Relaxed structures from a DFT study of the step Si-H* + SiMe3(NMe2) → Si-SiMe3* + HNMe2 on Si(110), with one H on each top Si atom

They can include metastable forms, forms that only their symmetry keeps from distorting, and reference structures, such as a clean host or a free molecule. Many lattices were held, and may come from another functional. Learned potentials proposed many of the starting structures, and made any amorphous part.

A slab (3 C, 32 H and 61 Si atoms), relaxed in r2SCAN+rVV10 with the first 24 atoms held:
96
Lattice="11.531 0 0 0 10.8715 0 0 0 23" pbc="T T F"
H 0 0.874 4.75
H 3.844 0.874 4.75
H 7.687 0.874 4.75
H 1.922 3.203 4.75
H 5.766 3.203 4.75
H 9.609 3.203 4.75
H 0 6.309 4.75
H 3.844 6.309 4.75
H 7.687 6.309 4.75
H 1.922 8.639 4.75
H 5.766 8.639 4.75
H 9.609 8.639 4.75
Si 0 0 5.964
Si 3.844 0 5.964
Si 7.687 0 5.964
Si 1.922 4.077 5.964
Si 5.766 4.077 5.964
Si 9.609 4.077 5.964
Si 0 5.436 5.964
Si 3.844 5.436 5.964
Si 7.687 5.436 5.964
Si 1.922 9.513 5.964
Si 5.766 9.513 5.964
Si 9.609 9.513 5.964
Si 3.844 1.362 7.876
Si 7.69 1.356 7.878
Si 11.527 1.357 7.874
Si 1.919 2.717 7.876
Si 5.769 2.718 7.879
Si 9.608 2.718 7.876
Si 3.844 6.797 7.874
Si 7.691 6.797 7.877
Si 11.527 6.8 7.872
Si 5.768 8.15 7.87
Si 1.921 8.152 7.875
Si 9.608 8.161 7.9
Si 1.917 4.087 9.787
Si 5.768 4.086 9.794
Si 9.607 4.081 9.79
Si 3.842 5.438 9.79
Si 7.692 5.445 9.799
Si 11.524 5.446 9.787
Si 1.923 9.51 9.793
Si 5.77 9.508 9.782
Si 3.848 10.863 9.784
Si 7.691 10.866 9.796
Si 11.528 10.861 9.784
Si 9.609 9.5 9.854
Si 0.002 1.359 11.682
Si 3.846 1.359 11.691
Si 7.683 1.362 11.704
Si 1.926 2.708 11.686
Si 5.765 2.72 11.705
Si 9.61 2.712 11.7
Si 3.843 6.794 11.71
Si 7.693 6.798 11.727
Si 11.528 6.797 11.711
Si 1.92 8.152 11.714
Si 5.765 8.15 11.697
Si 9.609 8.164 11.826
Si 3.835 0 13.599
Si 7.685 0.001 13.613
Si 11.519 0.015 13.595
Si 1.943 4.055 13.599
Si 5.766 4.075 13.622
Si 9.622 4.072 13.612
Si 0.028 5.392 13.582
Si 3.847 5.42 13.614
Si 7.693 5.405 13.617
Si 1.908 9.539 13.609
Si 5.754 9.531 13.585
Si 9.606 9.526 13.79
H 3.848 0.87 14.816
H 7.615 0.893 14.814
H 0.07 0.952 14.755
H 1.939 3.189 14.817
H 5.756 3.201 14.835
H 9.625 3.201 14.828
H 0.076 6.269 14.78
H 3.831 6.284 14.834
H 7.705 6.272 14.836
H 5.701 8.634 14.775
H 1.91 8.676 14.832
Si 9.515 9.003 16.135
H 7.276 7.873 16.328
H 9.674 0.607 16.543
H 10.176 6.612 16.469
H 0.07 7.664 16.503
H 7.127 9.619 16.557
C 10.549 7.588 16.786
C 7.763 8.753 16.751
H 11.228 10.692 16.839
C 10.147 10.578 16.942
H 7.818 8.617 17.837
H 10.493 7.627 17.88
H 9.915 10.523 18.011

A slab (3 C, 32 H and 61 Si atoms), relaxed in rev-vdW-DF2 with the first 24 atoms held:
96
Lattice="11.531 0 0 0 10.8715 0 0 0 23" pbc="T T F"
H 0 0.874 4.75
H 3.844 0.874 4.75
H 7.687 0.874 4.75
H 1.922 3.203 4.75
H 5.766 3.203 4.75
H 9.609 3.203 4.75
H 0 6.309 4.75
H 3.844 6.309 4.75
H 7.687 6.309 4.75
H 1.922 8.639 4.75
H 5.766 8.639 4.75
H 9.609 8.639 4.75
Si 0 0 5.964
Si 3.844 0 5.964
Si 7.687 0 5.964
Si 1.922 4.077 5.964
Si 5.766 4.077 5.964
Si 9.609 4.077 5.964
Si 0 5.436 5.964
Si 3.844 5.436 5.964
Si 7.687 5.436 5.964
Si 1.922 9.513 5.964
Si 5.766 9.513 5.964
Si 9.609 9.513 5.964
Si 3.845 1.359 7.888
Si 7.691 1.352 7.891
Si 11.527 1.353 7.887
Si 1.919 2.719 7.889
Si 5.77 2.721 7.893
Si 9.608 2.72 7.889
Si 3.844 6.794 7.887
Si 7.691 6.794 7.89
Si 11.526 6.798 7.885
Si 1.922 8.155 7.888
Si 5.768 8.153 7.882
Si 9.607 8.165 7.915
Si 1.917 4.085 9.81
Si 5.769 4.085 9.819
Si 9.608 4.078 9.816
Si 3.842 5.44 9.814
Si 7.694 5.448 9.825
Si 11.523 5.448 9.811
Si 1.922 9.507 9.817
Si 5.77 9.506 9.806
Si 3.847 10.865 9.808
Si 7.691 10.868 9.821
Si 11.526 10.862 9.808
Si 9.608 9.496 9.883
Si 0.002 1.355 11.717
Si 3.845 1.355 11.727
Si 7.681 1.358 11.74
Si 1.927 2.712 11.722
Si 5.763 2.724 11.742
Si 9.609 2.714 11.737
Si 3.842 6.79 11.746
Si 11.527 6.793 11.747
Si 5.764 8.153 11.732
Si 7.692 6.795 11.767
Si 1.919 8.155 11.751
Si 9.609 8.168 11.871
Si 11.517 0.021 13.647
Si 0.03 5.395 13.633
Si 5.752 9.527 13.637
Si 3.833 0.004 13.653
Si 7.684 0.005 13.665
Si 1.944 4.049 13.652
Si 5.765 4.07 13.677
Si 9.623 4.066 13.667
Si 3.847 5.424 13.669
Si 7.694 5.407 13.671
Si 1.905 9.535 13.663
Si 9.606 9.524 13.854
H 0.075 0.978 14.807
H 0.078 6.291 14.832
H 5.696 8.61 14.827
H 3.846 0.894 14.871
H 7.609 0.917 14.867
H 1.938 3.164 14.872
H 5.756 3.176 14.891
H 9.627 3.177 14.886
H 3.829 6.309 14.89
H 7.705 6.289 14.894
H 1.907 8.654 14.889
Si 9.518 9.005 16.209
H 7.269 7.862 16.394
H 9.656 0.625 16.621
H 10.18 6.6 16.553
H 0.087 7.661 16.579
H 7.112 9.624 16.627
C 7.754 8.751 16.825
C 10.559 7.584 16.871
H 11.236 10.719 16.899
C 10.148 10.594 17.017
H 7.805 8.614 17.92
H 10.507 7.627 17.974
H 9.928 10.535 18.099

A slab (3 C, 32 H and 61 Si atoms), relaxed in PBEsol with the first 24 atoms held:
96
Lattice="11.531 0 0 0 10.8715 0 0 0 23" pbc="T T F"
H 0 0.874 4.75
H 3.844 0.874 4.75
H 7.687 0.874 4.75
H 1.922 3.203 4.75
H 5.766 3.203 4.75
H 9.609 3.203 4.75
H 0 6.309 4.75
H 3.844 6.309 4.75
H 7.687 6.309 4.75
H 1.922 8.639 4.75
H 5.766 8.639 4.75
H 9.609 8.639 4.75
Si 0 0 5.964
Si 3.844 0 5.964
Si 7.687 0 5.964
Si 1.922 4.077 5.964
Si 5.766 4.077 5.964
Si 9.609 4.077 5.964
Si 0 5.436 5.964
Si 3.844 5.436 5.964
Si 7.687 5.436 5.964
Si 1.922 9.513 5.964
Si 5.766 9.513 5.964
Si 9.609 9.513 5.964
Si 3.844 1.361 7.876
Si 7.69 1.355 7.879
Si 11.527 1.356 7.874
Si 1.918 2.717 7.877
Si 5.769 2.718 7.879
Si 9.608 2.718 7.876
Si 3.844 6.796 7.874
Si 7.692 6.797 7.876
Si 11.526 6.801 7.872
Si 5.768 8.15 7.869
Si 1.921 8.152 7.875
Si 9.607 8.163 7.902
Si 1.916 4.088 9.787
Si 5.768 4.087 9.794
Si 9.607 4.081 9.79
Si 3.842 5.438 9.79
Si 7.692 5.446 9.799
Si 11.523 5.447 9.788
Si 1.923 9.509 9.792
Si 5.77 9.507 9.782
Si 3.848 10.862 9.783
Si 7.692 10.865 9.797
Si 11.527 10.86 9.784
Si 9.609 9.498 9.858
Si 0.002 1.358 11.683
Si 3.846 1.359 11.689
Si 7.683 1.36 11.705
Si 1.926 2.708 11.685
Si 5.765 2.72 11.704
Si 9.61 2.712 11.698
Si 3.843 6.794 11.709
Si 7.693 6.798 11.728
Si 11.527 6.797 11.713
Si 1.921 8.152 11.713
Si 5.765 8.15 11.697
Si 9.61 8.166 11.832
Si 3.836 0.001 13.598
Si 7.69 -0.001 13.613
Si 11.518 0.013 13.596
Si 1.943 4.054 13.599
Si 5.764 4.073 13.621
Si 9.621 4.071 13.61
Si 0.027 5.391 13.584
Si 3.847 5.419 13.613
Si 7.692 5.403 13.615
Si 1.909 9.539 13.606
Si 5.756 9.534 13.586
Si 9.609 9.523 13.799
H 3.847 0.881 14.824
H 7.616 0.9 14.825
H 0.073 0.955 14.771
H 1.939 3.178 14.827
H 5.756 3.189 14.844
H 9.624 3.191 14.836
H 0.068 6.271 14.801
H 3.831 6.291 14.845
H 7.702 6.276 14.848
H 5.705 8.631 14.791
H 1.913 8.668 14.84
Si 9.519 9.007 16.144
H 7.283 7.853 16.312
H 9.65 0.621 16.548
H 10.181 6.607 16.463
H 0.087 7.67 16.497
H 7.114 9.618 16.525
C 7.758 8.75 16.742
C 10.558 7.589 16.792
H 11.232 10.716 16.825
C 10.144 10.591 16.948
H 7.797 8.623 17.84
H 10.507 7.621 17.896
H 9.925 10.534 18.03
